Relaxed point defects in GeAs2Te4 (R-3m)

Each is one defect in a periodic cell, named by the atoms that it adds and removes. Nearby atoms may have rearranged, and its site needn't be the most stable one. Unless it was free, the lattice is the bulk crystal's, which may come from another functional.

Ga in place of one Ge atom (As32GaGe15Te64, charge -1), relaxed in r2SCAN+rVV10:
112
Lattice="8.188 -4.7273 -13.2562 0 9.4547 -13.2562 8.188 4.7273 13.2562" pbc="T T T"
Te 8.16 4.735 -21.241
Te 8.197 2.349 -18.521
Te 6.143 5.903 -18.516
Te 10.252 5.904 -18.522
As 8.225 -0.06 -16.869
As 6.187 3.534 -16.923
As 10.251 3.534 -16.928
As 8.213 7.05 -16.925
As 4.089 7.092 -16.866
As 12.35 7.087 -16.866
Te 8.196 -2.365 -15.033
Te 6.146 1.175 -15.021
Te 10.241 1.18 -15.023
Te 4.096 4.724 -15.022
Te 8.192 4.724 -15.024
Te 12.285 4.723 -15.026
Te 2.052 8.272 -15.034
Te 6.145 8.272 -15.021
Te 10.24 8.27 -15.024
Te 14.33 8.266 -15.039
Ge 10.23 -1.184 -13.26
Ge 8.184 2.358 -13.253
Ge 12.277 2.364 -13.257
Ge 6.135 5.91 -13.253
Ge 10.234 5.909 -13.253
Ge 14.327 5.911 -13.255
Ge 12.276 9.449 -13.261
Te 8.176 0.001 -11.487
Te 6.129 3.546 -11.489
Te 10.225 3.549 -11.487
Te 4.081 7.095 -11.486
Te 8.177 7.093 -11.488
Te 12.271 7.093 -11.487
As 8.141 -2.355 -9.605
As 6.097 1.195 -9.601
As 10.196 1.189 -9.6
As 4.048 4.749 -9.599
As 8.148 4.746 -9.603
As 12.251 4.746 -9.599
As 2.006 8.298 -9.597
As 6.098 8.3 -9.6
As 10.202 8.298 -9.603
As 14.295 8.297 -9.604
Te 6.113 -1.183 -7.998
Te 10.215 -1.178 -7.993
Te 4.064 2.369 -7.99
Te 8.171 2.369 -7.989
Te 12.259 2.368 -7.989
Te 2.018 5.917 -7.998
Te 6.116 5.919 -7.99
Te 10.214 5.915 -7.991
Te 14.312 5.92 -7.992
Te 4.07 9.472 -7.993
Te 8.165 9.467 -7.992
Te 12.264 9.468 -7.998
Te 4.1 -0.016 -5.261
Te 8.204 -0.015 -5.269
Te 12.3 -0.018 -5.263
Te 2.057 3.532 -5.266
Te 6.153 3.538 -5.268
Te 10.251 3.533 -5.27
Te 14.354 3.536 -5.261
Te 4.109 7.086 -5.271
Te 8.204 7.085 -5.268
Te 12.302 7.084 -5.268
Te 6.154 10.632 -5.264
Te 10.254 10.637 -5.259
As 2.07 1.155 -3.65
As 6.164 1.151 -3.657
As 10.269 1.155 -3.658
As 14.361 1.156 -3.661
As 4.115 4.708 -3.66
As 8.219 4.707 -3.656
As 12.319 4.704 -3.659
As 6.171 8.26 -3.657
As 10.27 8.261 -3.656
As 8.219 11.807 -3.653
Te 4.1 2.361 -1.77
Te 8.192 2.361 -1.77
Te 12.288 2.359 -1.771
Te 6.146 5.907 -1.77
Te 10.239 5.905 -1.769
Te 8.193 9.453 -1.771
Ge 4.089 0.003 0.002
Ge 8.184 0 0
Ga 16.367 0 0.001
Ge 6.134 3.546 -0.004
Ge 10.231 3.543 -0.004
Ge 14.324 3.545 -0.002
Ge 8.183 7.095 -0.004
Ge 12.275 7.09 0
Ge 10.23 10.637 0.003
Te 2.04 1.186 1.778
Te 6.129 1.185 1.764
Te 10.225 1.181 1.765
Te 14.318 1.184 1.779
Te 4.086 4.732 1.767
Te 8.177 4.73 1.768
Te 12.273 4.73 1.766
Te 6.129 8.275 1.765
Te 10.222 8.28 1.765
Te 8.177 11.819 1.777
As 4.014 2.366 3.608
As 12.273 2.364 3.611
As 8.143 9.513 3.612
As 8.149 2.402 3.666
As 6.115 5.919 3.668
As 10.179 5.919 3.667
Te 6.115 3.549 5.263
Te 10.223 3.551 5.26
Te 8.172 7.104 5.263
Te 8.207 4.718 7.983

One interstitial H atom (As14Ge7HTe28, charge +1), relaxed in r2SCAN+rVV10:
50
Lattice="-10.235 3.5455 0 -2.047 10.6365 0 0 -4.7273 -13.2562" pbc="T T T"
Ge -12.276 9.451 -13.245
Te -6.221 3.507 -11.573
Te -8.179 0.006 -11.538
Te -4.082 0.02 -11.516
Te -10.244 3.552 -11.51
Te -2.045 3.561 -11.517
Te -8.174 7.115 -11.514
Te -4.067 7.083 -11.515
As -4.412 4.62 -9.847
As -6.181 1.181 -9.66
As -2.11 1.204 -9.67
As -8.284 4.749 -9.654
As -6.16 8.266 -9.673
As -10.249 1.275 -9.624
As -10.166 8.296 -9.629
H -3.013 5.312 -8.807
Te -8.143 2.413 -8.056
Te -4.102 2.379 -8.088
Te -6.12 5.905 -8.093
Te -8.1 9.445 -8.062
Te -2.006 -1.168 -8.05
Te -10.197 5.927 -8.048
Te -1.714 6.067 -7.832
Te -4.093 0.012 -5.232
Te -10.231 3.548 -5.234
Te -6.121 3.56 -5.236
Te -2.048 3.56 -5.25
Te -8.172 7.097 -5.239
Te -4.104 7.108 -5.238
Te -10.161 10.686 -5.182
As -2.037 1.156 -3.665
As -8.143 4.729 -3.663
As -4.065 4.743 -3.677
As -10.197 8.244 -3.665
As -2.018 8.264 -3.662
As -6.066 1.191 -3.588
As -6.105 8.279 -3.611
Te -8.137 2.38 -1.755
Te -4.043 2.392 -1.763
Te -10.21 5.908 -1.783
Te -6.103 5.929 -1.766
Te -1.992 5.922 -1.752
Te -8.132 9.482 -1.76
Te -4.058 9.47 -1.778
Ge -8.247 7.048 -0.107
Ge -6.124 10.684 -0.061
Ge -2.048 3.545 -0.018
Ge -6.151 3.557 -0.019
Ge -4.062 7.083 -0.028
Ge -10.267 10.674 -0.011

One interstitial H atom (As14Ge7HTe28, charge -1), loosely relaxed in r2SCAN+rVV10:
50
Lattice="-10.235 3.5455 0 -2.047 10.6365 0 0 -4.7273 -13.2562" pbc="T T T"
Ge -6.138 -1.161 -13.254
Ge -8.178 2.358 -13.199
Ge -4.022 2.405 -13.242
Te -7.958 6.97 -11.706
Te -8.18 -0.007 -11.476
Te -4.087 0.021 -11.512
Te -6.109 3.535 -11.515
Te -10.233 3.562 -11.53
Te -2.002 3.593 -11.491
Te -4.069 7.088 -11.529
H -9.285 7.79 -10.396
As -6.223 1.235 -9.677
As -8.2 4.76 -9.733
As -6.2 8.301 -9.695
As -2.118 1.252 -9.622
As -10.366 1.214 -9.519
As -4.12 4.829 -9.513
As -10.331 8.344 -9.369
Te -8.181 2.379 -8.052
Te -6.204 5.926 -8.064
Te -2.097 -1.091 -8.03
Te -4.071 2.404 -8.008
Te -10.187 5.927 -8.049
Te -8.167 9.449 -8.027
Te -2.387 6.158 -7.787
Te -2.042 3.595 -5.267
Te -4.068 0.018 -5.225
Te -10.227 3.547 -5.225
Te -6.149 3.549 -5.212
Te -8.165 7.103 -5.215
Te -4.192 7.142 -5.189
Te -10.216 10.635 -5.222
As -1.996 1.211 -3.655
As -6.128 1.144 -3.588
As -8.12 4.725 -3.597
As -4.08 4.748 -3.637
As -10.18 8.297 -3.618
As -6.15 8.28 -3.613
As -2.029 8.295 -3.617
Te -8.146 2.381 -1.761
Te -4.045 2.364 -1.784
Te -10.192 5.924 -1.756
Te -6.091 5.924 -1.763
Te -2.026 5.919 -1.769
Te -3.99 9.447 -1.798
Te -8.19 9.467 -1.758
Ge -6.04 10.637 -0.076
Ge -10.213 3.561 -0.016
Ge -2.037 3.552 -0.014
Ge -10.252 10.633 -0.015

One interstitial H atom (As14Ge7HTe28, atomic moments summing to 0.6 μB), relaxed in r2SCAN+rVV10:
50
Lattice="-10.235 3.5455 0 -2.047 10.6365 0 0 -4.7273 -13.2562" pbc="T T T"
Ge -8.185 2.356 -13.211
Ge -4.034 2.392 -13.24
Ge -10.253 5.915 -13.25
Te -7.994 6.984 -11.669
Te -8.191 0.003 -11.482
Te -4.093 0.02 -11.5
Te -6.117 3.54 -11.496
Te -10.238 3.556 -11.509
Te -2.015 3.584 -11.486
Te -4.08 7.096 -11.514
H -9.338 7.817 -10.49
As -6.215 1.224 -9.672
As -8.2 4.747 -9.695
As -6.189 8.29 -9.679
As -2.118 1.243 -9.63
As -4.16 4.79 -9.553
As -10.347 1.231 -9.545
As -10.374 8.357 -9.375
Te -2.073 -1.111 -8.025
Te -8.175 2.393 -8.046
Te -4.085 2.39 -8.022
Te -10.199 5.936 -8.039
Te -6.172 5.933 -8.045
Te -8.18 9.453 -8.033
Te -2.313 6.094 -7.797
Te -4.087 0.013 -5.218
Te -10.221 3.56 -5.221
Te -6.141 3.562 -5.213
Te -2.052 3.573 -5.244
Te -8.176 7.108 -5.213
Te -4.145 7.139 -5.211
Te -10.221 10.646 -5.223
As -1.988 8.281 -3.652
As -6.106 1.175 -3.602
As -1.988 1.196 -3.643
As -8.116 4.734 -3.598
As -4.061 4.749 -3.636
As -10.189 8.279 -3.629
As -6.147 8.296 -3.618
Te -8.15 2.384 -1.753
Te -4.051 2.382 -1.77
Te -2.016 5.924 -1.762
Te -4.01 9.449 -1.783
Te -8.164 9.472 -1.759
Te -10.199 5.926 -1.747
Te -6.095 5.929 -1.749
Ge -6.025 10.632 -0.115
Ge -10.219 3.562 -0.002
Ge -6.136 3.579 -0.014
Ge -2.035 3.557 -0.006
